Relaxed structures: P6/mmm YSi2(10-11) on Fm-3m Au(111)

4 cells of YSi2(10-11) on 12 of Au(111), with [11-2-3] along [10-1]; the film is strained by +2.3% and −0.6% in the plane and −0.2% along its normal. The learned potential PET-MAD placed the film on the substrate, for up to three pairs of terminations. DFT then relaxed up to 6 Å on each side of the interface, with the rest of the substrate held and the rest of the film rigid, and the same atoms of each slab alone.

The interface (60 Au, 40 Si and 20 Y atoms), relaxed in r2SCAN+rVV10:
120
Lattice="-5.8147 0 0 0 -15.107 0 0 0 38.4" pbc="T T F"
Au -5.813 -13.431 7.664
Au -2.906 -13.431 7.664
Au -4.359 -10.913 7.664
Au -1.452 -10.913 7.664
Au -5.813 -8.396 7.664
Au -2.906 -8.396 7.664
Au -4.359 -5.878 7.664
Au -1.452 -5.878 7.664
Au -5.813 -3.36 7.664
Au -2.906 -3.36 7.664
Au -4.359 -0.842 7.664
Au -1.452 -0.842 7.664
Au -4.361 -12.593 10.092
Au -1.454 -12.593 10.092
Au -2.907 -10.075 10.092
Au 0 -10.075 10.092
Au -4.361 -7.558 10.092
Au -1.454 -7.558 10.092
Au -2.907 -5.04 10.092
Au 0 -5.04 10.092
Au -4.361 -2.522 10.092
Au -1.454 -2.522 10.092
Au -2.907 -0.004 10.092
Au 0 -0.004 10.092
Au -4.361 -14.268 12.463
Au -1.454 -14.268 12.463
Au -2.907 -11.75 12.463
Au 0 -11.75 12.463
Au -4.361 -9.232 12.463
Au -1.454 -9.232 12.463
Au -2.907 -6.714 12.463
Au 0 -6.714 12.463
Au -4.361 -4.196 12.463
Au -1.454 -4.196 12.463
Au -2.907 -1.679 12.463
Au 0 -1.679 12.463
Au -1.302 -10.916 14.749
Au -4.217 -10.951 14.835
Au -5.76 -8.389 14.836
Au -2.861 -8.377 14.825
Au -3.038 -3.367 14.771
Au -0.139 -3.344 14.779
Au -4.389 -0.824 14.819
Au -5.712 -13.441 14.881
Au -2.852 -13.412 14.909
Au -4.458 -5.901 14.867
Au -1.547 -5.882 14.881
Au -1.49 -0.785 14.875
Au -2.473 -10.005 17.124
Au -1.239 -12.481 17.15
Au -5.333 -9.991 17.19
Au -3.32 -4.891 17.22
Au -4.855 -2.371 17.174
Au -1.94 -2.4 17.188
Au -3.303 -14.976 17.308
Au -0.388 -4.787 17.276
Au -3.812 -7.568 17.44
Au -0.798 -7.481 17.354
Au -0.505 -15.095 17.467
Au -4.056 -12.354 17.916
Si -0.884 -10.77 19.082
Si -3.477 -3.16 19.115
Si -2.239 -6.946 19.235
Si -4.854 -14.51 19.263
Y -1.983 -13.498 19.922
Y -3.646 -9.65 19.873
Y -5.012 -5.906 19.855
Y -0.551 -2.143 19.883
Si -5.032 -12.303 20.237
Si -0.738 -8.605 20.182
Si -2.068 -4.788 20.176
Si -3.463 -1.058 20.28
Si -5.075 -8.093 21.933
Si -3.519 -11.852 21.973
Si -0.612 -4.349 21.969
Si -2.002 -0.533 22.002
Y -0.616 -10.775 22.447
Y -2.082 -7 22.428
Y -3.477 -3.261 22.449
Y -4.899 -14.551 22.452
Si -2.036 -13.461 22.877
Si -3.547 -9.665 22.851
Si -4.961 -5.945 22.87
Si -0.57 -2.182 22.856
Si -0.515 -12.988 24.612
Si -1.969 -9.211 24.612
Si -3.422 -5.434 24.612
Si -4.876 -1.657 24.612
Y -3.411 -11.901 25.054
Y -4.864 -8.124 25.054
Y -0.503 -4.348 25.054
Y -1.957 -0.571 25.054
Si -4.846 -14.587 25.494
Si -0.485 -10.81 25.494
Si -1.939 -7.034 25.494
Si -3.393 -3.257 25.494
Si -3.323 -14.046 27.222
Si -4.776 -10.269 27.222
Si -0.415 -6.492 27.222
Si -1.869 -2.716 27.222
Y -0.412 -12.957 27.663
Y -1.865 -9.181 27.663
Y -3.319 -5.404 27.663
Y -4.773 -1.627 27.663
Si -3.232 -11.85 28.067
Si -4.685 -8.073 28.067
Si -0.324 -4.296 28.067
Si -1.778 -0.519 28.067
Y -3.408 -14.084 30.12
Si -1.996 -11.408 30.073
Y -4.862 -10.307 30.12
Si -3.45 -7.631 30.073
Y -0.501 -6.53 30.12
Si -4.904 -3.854 30.073
Y -1.954 -2.754 30.12
Si -0.543 -0.078 30.073
Si -0.323 -12.936 30.8
Si -1.776 -9.159 30.8
Si -3.23 -5.382 30.8
Si -4.684 -1.605 30.8

The strained slab of P6/mmm YSi2(10-11) alone (40 Si and 20 Y atoms), relaxed in r2SCAN+rVV10:
60
Lattice="-5.8147 0 0 0 -15.107 0 0 0 25.6" pbc="T T F"
Si -5.057 -14.533 7.028
Si -0.696 -10.756 7.028
Si -2.15 -6.979 7.028
Si -3.603 -3.202 7.028
Y -1.999 -13.401 7.71
Si -4.83 -12.286 7.729
Y -3.453 -9.624 7.71
Si -0.469 -8.509 7.729
Y -4.907 -5.848 7.71
Si -1.923 -4.732 7.729
Y -0.546 -2.071 7.71
Si -3.376 -0.955 7.729
Si -3.583 -11.857 9.753
Si -5.036 -8.08 9.753
Si -0.675 -4.304 9.753
Si -2.129 -0.527 9.753
Y -4.949 -14.528 10.192
Y -0.588 -10.751 10.192
Y -2.042 -6.974 10.192
Y -3.495 -3.198 10.192
Si -2.012 -13.427 10.593
Si -3.466 -9.65 10.593
Si -4.919 -5.873 10.593
Si -0.558 -2.097 10.593
Si -0.511 -12.937 12.364
Si -1.965 -9.16 12.364
Si -3.419 -5.383 12.364
Si -4.872 -1.606 12.364
Y -3.407 -11.85 12.807
Y -4.861 -8.073 12.807
Y -0.5 -4.297 12.807
Y -1.953 -0.52 12.807
Si -4.843 -14.536 13.246
Si -0.482 -10.759 13.246
Si -1.935 -6.983 13.246
Si -3.389 -3.206 13.246
Si -3.319 -13.995 14.974
Si -4.773 -10.218 14.974
Si -0.412 -6.441 14.974
Si -1.865 -2.665 14.974
Y -0.408 -12.906 15.416
Y -1.862 -9.13 15.416
Y -3.315 -5.353 15.416
Y -4.769 -1.576 15.416
Si -3.228 -11.799 15.819
Si -4.682 -8.022 15.819
Si -0.321 -4.245 15.819
Si -1.774 -0.468 15.819
Si -1.992 -11.357 17.825
Si -3.446 -7.58 17.825
Si -4.9 -3.803 17.825
Si -0.539 -0.027 17.825
Y -3.404 -14.033 17.873
Y -4.858 -10.256 17.873
Y -0.497 -6.479 17.873
Y -1.951 -2.703 17.873
Si -0.319 -12.885 18.553
Si -1.773 -9.108 18.553
Si -3.226 -5.331 18.553
Si -4.68 -1.554 18.553
